Relaxed surfaces of NiTi6N7 (R-3)

Miller indices refer to the conventional cell with roughly a = 7.9 Å, c = 7.3 Å. A slab's termination, or an adsorbate's site, needn't be the most stable one. Unless it was free, the lattice is the bulk crystal's, which may come from another functional.

A (12-32) slab (70 N, 10 Ni and 60 Ti atoms), relaxed in r2SCAN with the first 28 atoms held:
140
Lattice="6.6749 0 0 2.7295 18.7323 0 0 0 23.2734" pbc="T T F"
N 1.989 0.662 11.621
N 5.993 2.017 11.637
Ti 1.322 2.621 11.608
Ti 5.366 4.012 11.576
N 7.325 4.673 11.637
Ni 6.676 6.7 11.637
N 2.02 7.373 11.62
Ti 4.059 8.084 11.615
N 6.026 8.726 11.637
N 3.354 10.028 11.621
N 7.358 11.383 11.637
Ti 2.687 11.987 11.608
Ti 6.731 13.378 11.576
N 8.69 14.039 11.637
Ni 8.04 16.066 11.637
N 3.384 16.74 11.62
Ti 5.423 17.45 11.615
N 7.391 18.092 11.637
Ti 6.62 0.021 11.698
Ti 3.99 1.412 11.665
N 3.322 3.371 11.652
Ti 2.618 5.315 11.659
N 4.657 6.026 11.654
Ti 7.985 9.388 11.698
Ti 5.354 10.778 11.665
N 4.687 12.737 11.652
Ti 3.982 14.681 11.659
N 6.021 15.392 11.654
N 3.346 3.33 7.12
N 4.71 12.696 7.12
N 2.046 0.665 7.374
N 5.989 2.044 7.416
N 7.335 4.664 7.392
N 4.675 6.01 7.391
Ti 6.71 6.682 7.443
N 2.025 7.272 7.393
N 5.959 8.653 7.405
N 3.411 10.031 7.374
N 7.353 11.41 7.416
N 8.7 14.03 7.392
N 6.039 15.376 7.391
Ti 8.074 16.049 7.443
N 3.39 16.638 7.393
N 7.324 18.02 7.405
Ti 4.042 1.336 7.471
Ti 1.32 2.626 7.505
Ti 3.979 8.026 7.519
Ni 8.01 9.333 7.467
Ti 5.406 10.702 7.471
Ti 2.685 11.992 7.505
Ti 5.343 17.392 7.519
Ni 9.375 18.699 7.467
Ti 5.321 4.022 7.553
Ti 2.687 5.292 7.553
Ti 6.686 13.388 7.553
Ti 4.052 14.658 7.553
Ni 3.282 3.096 9.009
Ni 4.646 12.462 9.009
N 6.694 6.686 9.358
N 8.059 16.052 9.358
Ti 1.955 0.659 9.494
N 4.002 1.273 9.476
N 1.281 2.655 9.504
N 5.397 4.05 9.506
N 2.671 5.417 9.541
N 4.008 8.027 9.497
Ti 3.32 10.026 9.494
N 5.367 10.64 9.476
N 2.646 12.021 9.504
N 6.762 13.416 9.506
N 4.036 14.783 9.541
N 5.372 17.393 9.497
N 6.647 0.019 9.593
Ti 5.957 1.962 9.556
Ti 0.759 4.682 9.552
Ti 4.634 6.017 9.571
Ti 1.979 7.425 9.579
Ti 6.057 8.664 9.551
N 8.012 9.386 9.593
Ti 7.322 11.328 9.556
Ti 2.124 14.048 9.552
Ti 5.999 15.383 9.571
Ti 3.343 16.791 9.579
Ti 7.421 18.03 9.551
Ti 6.03 2.071 13.718
N 5.34 4.014 13.681
Ti 7.294 4.735 13.723
Ti 4.698 5.974 13.695
Ti 2.042 7.383 13.702
N 4.005 7.982 13.732
Ti 5.917 8.718 13.722
Ti 7.394 11.437 13.718
N 6.704 13.38 13.681
Ti 8.659 14.101 13.723
Ti 6.062 15.34 13.695
Ti 3.407 16.749 13.702
N 5.37 17.348 13.732
Ti 7.282 18.084 13.722
N 4.03 1.378 13.769
N 1.309 2.76 13.798
Ti 3.356 3.374 13.779
N 2.669 5.373 13.777
N 7.954 9.349 13.768
N 5.395 10.744 13.769
N 2.674 12.126 13.798
Ti 4.721 12.74 13.779
N 4.033 14.739 13.777
N 9.319 18.716 13.768
N 6.657 6.713 13.915
N 8.022 16.08 13.915
Ni 2.03 0.937 14.264
Ni 3.395 10.303 14.264
Ti 6.665 0.012 15.72
Ti 3.989 8.108 15.721
Ti 8.03 9.378 15.72
Ti 5.354 17.474 15.721
Ti 3.992 1.407 15.768
Ti 1.27 2.698 15.802
Ni 5.341 4.066 15.806
Ti 2.698 5.374 15.754
Ti 6.642 6.717 15.83
Ti 5.356 10.773 15.768
Ti 2.635 12.064 15.802
Ni 6.706 13.432 15.806
Ti 4.062 14.74 15.754
Ti 8.006 16.083 15.83
N 5.998 1.989 15.857
N 3.265 3.368 15.899
N 0.717 4.746 15.869
N 4.651 6.127 15.881
N 2.002 7.389 15.882
N 6.016 8.735 15.881
N 7.362 11.355 15.857
N 4.63 12.734 15.899
N 2.082 14.112 15.869
N 6.016 15.493 15.881
N 3.366 16.756 15.882
N 7.381 18.102 15.881
N 1.966 0.704 16.154
N 3.331 10.07 16.154

A (02-21) slab (28 N, 4 Ni and 24 Ti atoms, net moment 1.8 μB), relaxed in r2SCAN with the first 21 atoms held:
56
Lattice="6.6749 0 0 -1.973 6.3766 0 0 0 26.9066" pbc="T T F"
Ti 4.647 4.976 11.402
N 0.016 5.606 11.542
Ti 2.017 6.299 11.832
N 5.993 0.502 12.005
Ti 1.322 1.082 12.178
N 3.322 1.775 12.468
Ti 5.366 2.405 12.609
N 0.65 3.009 12.885
Ti 2.618 3.607 13.119
N 4.657 4.28 13.35
Ni 0.001 4.921 13.557
N 2.02 5.562 13.764
Ti 4.059 6.235 13.995
N 1.324 0.457 14.229
Ti 3.283 1.06 14.505
N 5.327 1.69 14.646
Ti 0.653 2.383 14.936
N 2.656 2.963 15.109
Ti 4.66 3.543 15.282
N -0.015 4.236 15.572
Ti 2.029 4.866 15.712
N 2.073 0.789 7.627
Ni 0.155 0.352 7.81
Ti 3.881 1.446 7.962
N 5.904 1.994 7.972
Ti 1.259 2.507 8.349
N 3.31 3.251 8.289
Ti 5.34 3.725 8.84
N 0.654 4.382 8.919
Ti 2.694 4.919 9.231
N 4.658 5.606 9.339
Ti 0.03 6.242 9.412
N 4.001 0.482 9.698
Ti 5.927 1.144 10.035
Ni 3.054 2.596 10.108
N 1.239 1.79 10.215
N 5.397 3.102 10.689
Ti 0.728 3.757 10.971
N 2.682 4.389 11.144
N 4.002 5.436 15.96
Ti -0.699 6.05 16.149
N 3.254 0.318 16.429
Ni 5.541 1.516 16.588
N 0.756 1.653 16.963
Ti 2.669 2.402 17.176
N 4.622 2.979 17.48
N 1.998 4.198 17.741
Ti -0.036 3.545 17.841
Ti 3.991 4.954 17.839
N -0.663 5.458 18.206
Ti 1.324 6.038 18.23
N 5.29 0.139 18.831
Ti 0.778 0.982 18.783
N 2.708 1.447 19.056
Ti 4.705 1.872 19.151
N -0.187 2.597 19.462

A (21-31) slab (70 N, 10 Ni and 60 Ti atoms), relaxed in r2SCAN with the first 54 atoms held:
140
Lattice="10.3589 0 0 -2.5438 10.4392 0 0 0 26.9152" pbc="T T F"
N -1.694 8.104 11.342
N 3.486 8.104 11.342
Ti -0.816 10.05 11.254
Ti 4.363 10.05 11.254
Ti 2.556 6.187 11.586
Ti 7.735 6.187 11.586
N 1.75 4.288 11.725
N 6.929 4.288 11.725
Ti 0.918 2.401 11.899
Ti 6.098 2.401 11.899
N 0.012 0.447 12.053
N 5.192 0.447 12.053
Ni 1.756 8.963 12.236
Ni 6.935 8.963 12.236
N 0.864 7.039 12.419
N 6.043 7.039 12.419
Ti -0.043 5.085 12.573
Ti 5.137 5.085 12.573
N 4.306 3.198 12.747
N 9.485 3.198 12.747
Ti 3.499 1.299 12.887
Ti 8.679 1.299 12.887
N 0.026 9.822 13.13
N 5.205 9.822 13.13
Ti -0.852 7.876 13.218
Ti 4.328 7.876 13.218
N 3.467 5.984 13.458
N 8.646 5.984 13.458
Ti 2.605 4.092 13.697
Ti 7.785 4.092 13.697
N 1.728 2.146 13.785
N 6.907 2.146 13.785
Ti 0.798 0.23 14.029
Ti 5.978 0.23 14.029
N 2.627 8.77 14.168
N 7.807 8.77 14.168
Ti 1.796 6.882 14.342
Ti 6.976 6.882 14.342
N 0.89 4.929 14.496
N 6.07 4.929 14.496
Ni -0.002 3.005 14.679
Ni 5.177 3.005 14.679
N 4.285 1.081 14.862
N 9.465 1.081 14.862
Ti 0.835 9.567 15.016
Ti 6.015 9.567 15.016
N 0.004 7.68 15.19
N 5.184 7.68 15.19
Ti -0.802 5.78 15.33
Ti 4.377 5.78 15.33
N 3.448 3.864 15.573
N 8.627 3.864 15.573
Ti 2.57 1.918 15.661
Ti 7.75 1.918 15.661
N 1.556 8.339 7.632
N 6.781 8.427 7.602
N -0.229 4.757 7.7
N 4.964 4.803 7.701
Ni 7.514 10.269 7.841
Ni 1.407 4.047 7.913
Ni 6.581 4.075 7.934
Ti 0.801 6.589 7.929
Ti 5.99 6.649 7.913
N 8.569 0.941 8.204
Ti 4.338 2.827 8.19
Ti 9.529 2.821 8.18
N 3.43 0.926 8.304
Ti 0.2 9.446 8.41
Ti 5.284 9.405 8.488
N 4.386 7.466 8.635
N -0.797 7.419 8.653
Ti 3.542 5.512 8.859
Ti 8.71 5.49 8.861
N 2.763 3.589 8.954
N 7.93 3.579 8.965
Ti 1.791 1.699 9.171
Ti 6.996 1.684 9.177
Ti 2.685 8.341 9.295
Ti 7.918 8.305 9.331
N -1.581 10.24 9.255
N 3.559 10.239 9.279
N 1.789 6.479 9.639
N 6.964 6.49 9.631
N 5.147 2.502 9.947
N -0.046 2.49 9.957
Ti 4.383 0.627 10.115
Ti 9.534 0.643 10.188
N 0.898 9.182 10.244
N 6.056 9.176 10.274
Ti 0.081 7.184 10.53
Ti 5.245 7.179 10.536
N -0.911 5.36 10.721
N 4.271 5.36 10.718
Ti 3.432 3.46 10.842
Ti 8.607 3.461 10.843
N 2.601 1.511 11.011
N 7.787 1.51 11.015
N 1.691 0.019 15.901
N 6.876 0.018 15.905
Ti -1.674 8.507 16.072
Ti 3.501 8.508 16.074
N 2.662 6.607 16.197
N 7.844 6.608 16.194
Ti 1.689 4.788 16.379
Ti 6.852 4.783 16.385
N 0.877 2.792 16.642
Ti -0.057 0.885 16.727
N 6.036 2.786 16.671
Ti 5.094 0.902 16.8
N 1.786 9.466 16.968
N 6.979 9.478 16.959
N -0.031 5.478 17.284
N 5.144 5.489 17.276
N 3.374 1.729 17.636
Ti 4.248 3.626 17.62
Ti 9.374 3.663 17.584
N 8.514 1.728 17.661
Ti -0.063 10.284 17.738
Ti 5.142 10.268 17.744
N -0.997 8.389 17.95
N 4.17 8.378 17.961
Ti 3.391 6.456 18.056
Ti 8.582 6.478 18.055
N 2.548 4.502 18.28
N 7.73 4.549 18.263
Ti 1.649 2.563 18.427
Ti 6.733 2.522 18.505
N 6.047 0.602 18.612
N 0.907 0.588 18.711
Ti 2.595 9.141 18.725
Ti 7.763 9.147 18.735
Ti 0.943 5.319 19.002
Ti 6.133 5.379 18.986
Ni 0.353 7.893 18.982
Ni 5.526 7.921 19.002
Ni 9.778 1.699 19.074
N 1.969 7.165 19.214
N 7.162 7.211 19.216
N 0.153 3.541 19.313
N 5.378 3.629 19.283

A (3-2-12) slab (70 N, 10 Ni and 60 Ti atoms), relaxed in r2SCAN with the first 60 atoms held:
140
Lattice="6.6748 0 0 -2.7295 18.7329 0 0 0 26.1464" pbc="T T F"
Ni 5.311 2.666 10.96
N 4.629 7.35 10.96
Ni 3.946 12.033 10.96
N 3.264 16.716 10.96
N 1.324 0.189 11.244
Ti 0.665 4.804 11.247
N -0.041 9.556 11.244
Ti -0.7 14.171 11.247
Ti 2.626 7.115 11.518
Ti 1.261 16.481 11.518
N 3.292 2.392 11.576
N 1.927 11.758 11.576
Ti 4.667 9.26 11.815
Ti 3.302 18.626 11.815
N 5.295 4.596 11.858
N 3.93 13.963 11.858
Ti 1.253 2.089 12.219
N 0.625 6.753 12.176
Ti -0.112 11.456 12.219
N -0.74 16.119 12.176
Ti 3.295 4.234 12.516
N 2.628 8.958 12.458
Ti 1.93 13.601 12.516
N 1.263 18.324 12.458
N 5.961 1.794 12.789
Ti 5.255 6.545 12.787
N 4.596 11.16 12.789
Ti 3.891 15.912 12.787
N 1.292 4 13.073
Ni 0.609 8.683 13.073
N -0.073 13.366 13.073
Ni -0.756 18.049 13.073
Ti 4.002 1.454 13.36
N 3.297 6.206 13.357
Ti 2.638 10.821 13.36
N 1.932 15.572 13.357
Ti 5.963 3.765 13.63
Ti 4.599 13.131 13.63
N 5.265 8.408 13.688
N 3.901 17.775 13.688
Ti 1.33 5.91 13.928
Ti -0.035 15.276 13.928
N 1.958 1.246 13.971
N 0.593 10.613 13.971
N 3.963 3.403 14.289
Ti 3.226 8.106 14.332
N 2.598 12.769 14.289
Ti 1.861 17.472 14.332
Ti -0.042 0.884 14.629
N -0.709 5.608 14.571
Ti -1.407 10.251 14.629
N -2.074 14.974 14.571
Ti 1.918 3.195 14.899
N 1.259 7.81 14.902
Ti 0.554 12.562 14.899
N -0.106 17.177 14.902
N 4.629 0.65 15.186
Ni 3.947 5.333 15.186
N 3.265 10.016 15.186
Ni 2.582 14.699 15.186
N 3.129 9.131 7.53
N 1.764 18.498 7.53
N -0.176 2.092 7.809
N -1.54 11.458 7.809
Ti 1.325 8.855 8.17
Ti -0.04 18.221 8.17
Ti 4.696 1.532 8.291
Ti 3.331 10.898 8.291
N -0.673 8.569 8.626
N -2.038 17.936 8.626
Ti -0.225 3.78 8.726
Ti -1.59 13.147 8.726
N 2.676 1.317 8.868
N 1.311 10.684 8.868
Ti 4.058 8.302 9.023
Ti 2.693 17.669 9.023
N 4.567 3.598 9.074
N 3.203 12.964 9.074
Ti 0.666 1.144 9.238
Ti -0.699 10.51 9.238
Ni 1.778 6.044 9.32
Ni 0.413 15.41 9.32
N -0.113 5.679 9.437
N -1.478 15.045 9.437
N 1.96 7.952 9.726
N 0.596 17.318 9.726
Ti 2.788 3.192 9.851
Ti 1.423 12.559 9.851
N 5.33 0.713 9.997
N 3.966 10.079 9.997
Ti 4.638 5.395 10.151
Ti 3.273 14.761 10.151
N 0.669 2.978 10.276
Ti -0.087 7.536 10.306
N -0.696 12.344 10.276
Ti -1.451 16.902 10.306
N 2.673 5.088 10.699
N 1.308 14.454 10.699
Ti 3.229 0.472 10.762
Ti 1.864 9.838 10.762
N -0.09 2.911 15.447
Ti -0.646 7.528 15.384
N -1.455 12.278 15.447
Ti -2.011 16.894 15.384
Ti 2.67 0.464 15.84
Ti 1.305 9.83 15.84
N 1.914 5.021 15.871
N 0.549 14.388 15.871
Ti 4.62 2.604 15.995
Ti 3.255 11.971 15.995
N 3.928 7.287 16.149
N 2.563 16.653 16.149
Ti -0.205 4.807 16.295
Ti -1.57 14.174 16.295
N 0.623 0.048 16.42
N -0.742 9.414 16.42
N 2.696 2.321 16.709
N 1.331 11.687 16.709
Ni 0.805 1.956 16.826
Ni -0.56 11.322 16.826
Ti 1.917 6.855 16.908
Ti 0.552 16.222 16.908
N 4.69 4.402 17.073
Ti 3.835 9.063 17.124
N 3.326 13.768 17.073
Ti 2.47 18.43 17.124
N -0.093 6.682 17.278
N -1.458 16.049 17.278
Ti 2.808 4.219 17.42
Ti 1.444 13.586 17.42
N 1.891 8.796 17.521
N 0.526 18.163 17.521
Ti 4.562 6.468 17.856
Ti 3.197 15.834 17.856
Ti -0.106 8.511 17.976
Ti -1.471 17.878 17.976
N 2.759 5.908 18.337
N 1.394 15.274 18.337
N 4.765 8.234 18.617
N 3.4 17.601 18.617
